Relaxed structures: Im-3m K(110) on Fm-3m TaN(100)

3 cells of K(110) on 6 of TaN(100), with [1-1-1] along [001]; the film is strained by +1.3% and −4.5% in the plane and +0.4% along its normal. The learned potential PET-MAD placed the film on the substrate, for up to three pairs of terminations. DFT then relaxed up to 6 Å on each side of the interface, with the rest of the substrate held and the rest of the film rigid, and the same atoms of each slab alone.

The interface (K12N36Ta36), relaxed in r2SCAN+rVV10:
84
Lattice="3.1032 3.1032 0 -9.3095 9.3095 0 0 0 40.32" pbc="T T F"
N -0.277 3.003 7.386
N 2.826 3.003 7.386
N -3.381 6.106 7.386
N -0.277 6.106 7.386
N -6.484 9.209 7.386
N -3.381 9.209 7.386
Ta 1.273 1.448 7.747
Ta -1.831 4.551 7.747
Ta 1.272 4.551 7.747
Ta -4.934 7.654 7.747
Ta -1.831 7.654 7.747
Ta -4.934 10.757 7.747
Ta -0.238 3.025 9.673
Ta 2.865 3.025 9.673
Ta -3.341 6.128 9.673
Ta -0.238 6.128 9.673
Ta -6.444 9.231 9.673
Ta -3.341 9.231 9.673
N 1.314 1.476 9.924
N -1.789 4.58 9.924
N 1.314 4.58 9.924
N -4.892 7.683 9.924
N -1.789 7.683 9.924
N -4.892 10.786 9.924
N -0.301 3.011 11.927
N 2.802 3.011 11.927
N -3.404 6.114 11.927
N -0.301 6.114 11.927
N -6.507 9.217 11.927
N -3.404 9.217 11.927
Ta 1.259 1.462 12.139
Ta -1.844 4.565 12.139
Ta 1.259 4.565 12.139
Ta -4.947 7.668 12.139
Ta -1.844 7.668 12.139
Ta -4.947 10.771 12.139
Ta -0.3 2.966 14.132
Ta 2.971 3.123 14.126
Ta -3.404 6.07 14.132
Ta -0.133 6.225 14.126
Ta -6.505 9.174 14.132
Ta -3.235 9.329 14.126
N 1.259 4.513 14.35
N 1.412 1.575 14.361
N -1.692 4.678 14.361
N -1.844 7.616 14.35
N -4.795 7.781 14.362
N -4.946 10.72 14.35
N -0.319 2.952 16.386
N 2.961 3.122 16.382
N -3.423 6.057 16.386
N -0.144 6.223 16.379
N -6.525 9.16 16.385
N -3.249 9.328 16.383
Ta 1.242 4.506 16.549
Ta 1.397 1.568 16.56
Ta -1.71 4.667 16.559
Ta -1.864 7.612 16.55
Ta -4.811 7.774 16.561
Ta -4.966 10.715 16.55
Ta 2.858 3.028 18.502
Ta -0.228 3.056 18.504
Ta -0.261 6.113 18.498
Ta -3.324 6.153 18.504
Ta -3.343 9.235 18.503
Ta -6.426 9.258 18.502
N 1.309 1.482 18.889
N -1.807 4.573 18.895
N 1.325 4.6 18.864
N -4.893 7.689 18.895
N -1.774 7.699 18.864
N -4.876 10.808 18.861
K 1.301 1.494 21.712
K -2.084 4.324 21.724
K -4.861 7.734 21.731
K 0.394 3.757 25.424
K -1.953 7.603 25.367
K -7.609 8.196 25.373
K 2.632 2.897 29.111
K -2.539 3.932 29.111
K -4.608 8.069 29.111
K 0.048 3.413 32.87
K -2.021 7.551 32.87
K -7.193 8.585 32.87

The strained slab of Im-3m K(110) alone (K12), relaxed in r2SCAN+rVV10:
12
Lattice="3.1032 3.1032 0 -9.3095 9.3095 0 0 0 25.6" pbc="T T F"
K 2.499 2.52 7.203
K -2.65 3.548 7.184
K -4.645 7.736 7.186
K 0.016 3.443 10.933
K -2.045 7.568 10.945
K -7.198 8.622 10.917
K 2.589 2.884 14.658
K -2.583 3.919 14.658
K -4.652 8.056 14.658
K 0.005 3.4 18.416
K -2.064 7.538 18.416
K -7.236 8.572 18.416
